Relaxed structures: R-3 MnTiO3(10-14) on R-3 BaSnF6(01-12)

1 cell of MnTiO3(10-14) on 1 of BaSnF6(01-12), with [1-210] along [01-1-1]; the film is strained by −3.1% and −4.6% in the plane and +2.9% along its normal. The learned potential PET-MAD placed the film on the substrate, for up to three pairs of terminations. DFT then relaxed up to 6 Å on each side of the interface, with the rest of the substrate held and the rest of the film rigid, and the same atoms of each slab alone.

The interface (6 Ba, 36 F, 14 Mn, 42 O, 6 Sn and 14 Ti atoms), relaxed in r2SCAN+rVV10:
118
Lattice="4.8797 0 0 0 7.32 0 0 0 51.84" pbc="T T F"
F 3.314 6.936 6.537
F 0.232 1.645 7.53
F 0.679 5.898 7.801
Sn 4.227 7.311 8.181
Ba 1.837 3.636 8.481
F 2.714 1.141 8.849
F 3.203 5.864 9.165
F 4.195 3.308 9.735
F 0.084 0.346 10.008
F 0.944 5.145 10.703
F 1.539 2.564 11.033
Ba 2.449 7.314 11.453
Sn 4.864 3.664 11.573
F 3.284 4.735 12.055
F 3.926 2.158 12.424
F 4.809 6.905 12.907
F 0.676 4.075 13.365
F 1.56 1.502 13.848
F 2.182 6.233 14.207
Sn 0.608 0 14.72
Ba 3.048 3.66 14.72
F 3.914 1.087 15.233
F 4.536 5.818 15.593
F 0.54 3.245 16.076
F 1.287 0.415 16.534
F 2.17 5.162 17.017
F 2.793 2.573 17.376
Ba 3.659 0 17.889
Sn 1.219 3.66 17.889
F 4.524 4.747 18.402
F 0.267 2.158 18.762
F 1.15 6.905 19.245
F 1.898 4.075 19.703
F 2.794 1.518 20.18
F 3.41 6.243 20.527
Sn 1.84 0.014 21.025
Ba 4.278 3.711 21.1
F 0.313 1.155 21.531
F 0.881 5.86 21.914
F 1.763 3.332 22.715
F 2.571 0.391 22.799
F 4.19 2.767 23.596
F 3.511 5.193 23.596
Ba 4.854 0.202 24.156
Sn 2.61 3.652 24.457
F 1.181 5.079 24.949
F 2.353 1.688 24.953
F 0.228 2.5 25.992
O 3.363 6.467 26.145
O 2.674 3.794 26.476
O 0.996 7.253 26.758
Ti 1.898 5.541 26.987
Mn 1.863 1.751 27.092
Ti 4.287 6.865 27.642
Mn 4.287 3.284 27.666
O 0.305 5.056 27.854
O 3.612 1.27 28.024
O 2.769 5.892 28.595
O 0.987 2.399 28.933
O 0.111 7.071 29.628
O 3.507 3.326 29.693
Ti 4.332 1.462 29.952
Mn 4.32 5.124 30.054
Mn 1.925 6.585 30.411
Ti 1.867 2.924 30.484
O 2.714 1.085 30.769
O 1.24 4.643 30.862
O 0.367 2.021 31.49
O 3.436 5.779 31.819
O 2.582 3.106 32.489
O 1.097 6.729 32.589
Ti 1.93 4.821 32.84
Mn 1.917 1.2 32.885
Mn 4.368 2.633 33.309
Ti 4.352 6.33 33.352
O 0.307 4.425 33.605
O 3.702 0.727 33.707
O 2.849 5.361 34.373
O 0.995 1.826 34.663
O 0.142 6.458 35.332
O 3.536 2.761 35.433
Ti 4.37 0.853 35.684
Mn 4.356 4.552 35.728
Ti 1.912 2.362 36.195
Mn 1.928 5.985 36.153
O 2.747 0.457 36.448
O 1.262 4.079 36.551
O 0.409 1.393 37.217
O 3.435 5.178 37.507
O 2.582 2.491 38.176
O 1.097 6.113 38.276
Ti 1.93 4.205 38.527
Mn 1.917 0.584 38.572
Mn 4.368 2.018 38.996
Ti 4.352 5.715 39.039
O 0.307 3.809 39.292
O 3.702 0.111 39.394
O 2.849 4.745 40.061
O 1 1.224 40.265
O 3.567 2.145 41.046
O 0.174 5.884 40.98
Ti 4.387 0.262 41.313
Mn 4.362 3.948 41.308
Ti 1.914 1.806 41.786
Mn 1.93 5.372 41.788
O 2.738 7.199 42.034
O 1.239 3.466 42.119
O 0.438 0.814 42.832
O 3.444 4.622 43.008
O 2.531 1.903 43.814
O 1.126 5.516 43.866
Mn 2.064 7.236 43.927
Ti 1.893 3.682 44.194
Mn 4.338 1.531 44.421
Ti 4.255 5.16 44.555
O 0.287 3.254 44.893
O 3.813 6.926 44.88
O 2.912 4.284 45.535

The strained slab of R-3 MnTiO3(10-14) alone (14 Mn, 42 O and 14 Ti atoms), relaxed in r2SCAN+rVV10:
70
Lattice="4.8797 0 0 0 7.32 0 0 0 33.6" pbc="T T F"
O 3.346 6.327 7.029
O 1.08 0.014 7.693
O 2.434 3.665 7.652
Ti 1.996 5.447 7.977
Mn 1.838 1.796 8.057
Ti 4.349 6.888 8.401
Mn 4.216 3.319 8.57
O 0.259 5.073 8.69
O 3.66 1.319 8.822
O 2.793 5.936 9.541
O 0.949 2.434 9.826
O 0.109 7.1 10.472
O 3.49 3.35 10.579
Ti 4.324 1.468 10.815
Mn 4.303 5.168 10.907
Mn 1.895 6.621 11.299
Ti 1.852 2.953 11.371
O 2.698 1.113 11.628
O 1.208 4.664 11.734
O 0.344 2.028 12.361
O 3.408 5.804 12.681
O 2.552 3.134 13.347
O 1.066 6.756 13.447
Mn 1.886 1.227 13.742
Ti 1.9 4.848 13.698
Mn 4.337 2.661 14.167
Ti 4.322 6.358 14.21
O 0.276 4.453 14.462
O 3.672 0.755 14.565
O 2.818 5.389 15.231
O 0.965 1.853 15.521
O 0.112 6.486 16.19
O 3.506 2.789 16.291
Ti 4.34 0.88 16.541
Mn 4.326 4.58 16.586
Mn 1.897 6.013 17.01
Ti 1.882 2.39 17.053
O 2.716 0.485 17.306
O 1.232 4.107 17.408
O 0.379 1.421 18.075
O 3.405 5.205 18.365
O 2.552 2.518 19.034
O 1.066 6.141 19.134
Mn 1.886 0.612 19.43
Ti 1.9 4.233 19.385
Mn 4.337 2.045 19.854
Ti 4.322 5.742 19.897
O 0.276 3.837 20.15
O 3.672 0.139 20.252
O 2.818 4.773 20.918
O 0.97 1.252 21.123
O 0.143 5.912 21.837
O 3.536 2.173 21.903
Ti 4.356 0.29 22.171
Mn 4.332 3.976 22.166
Ti 1.883 1.834 22.644
Mn 1.899 5.4 22.646
O 2.708 7.226 22.892
O 1.208 3.494 22.977
O 0.408 0.842 23.69
O 3.413 4.649 23.866
O 2.501 1.931 24.672
O 1.096 5.544 24.723
Mn 2.033 7.263 24.785
Ti 1.863 3.71 25.052
Mn 4.307 1.559 25.279
Ti 4.224 5.187 25.413
O 3.782 6.954 25.737
O 0.257 3.281 25.751
O 2.881 4.311 26.393
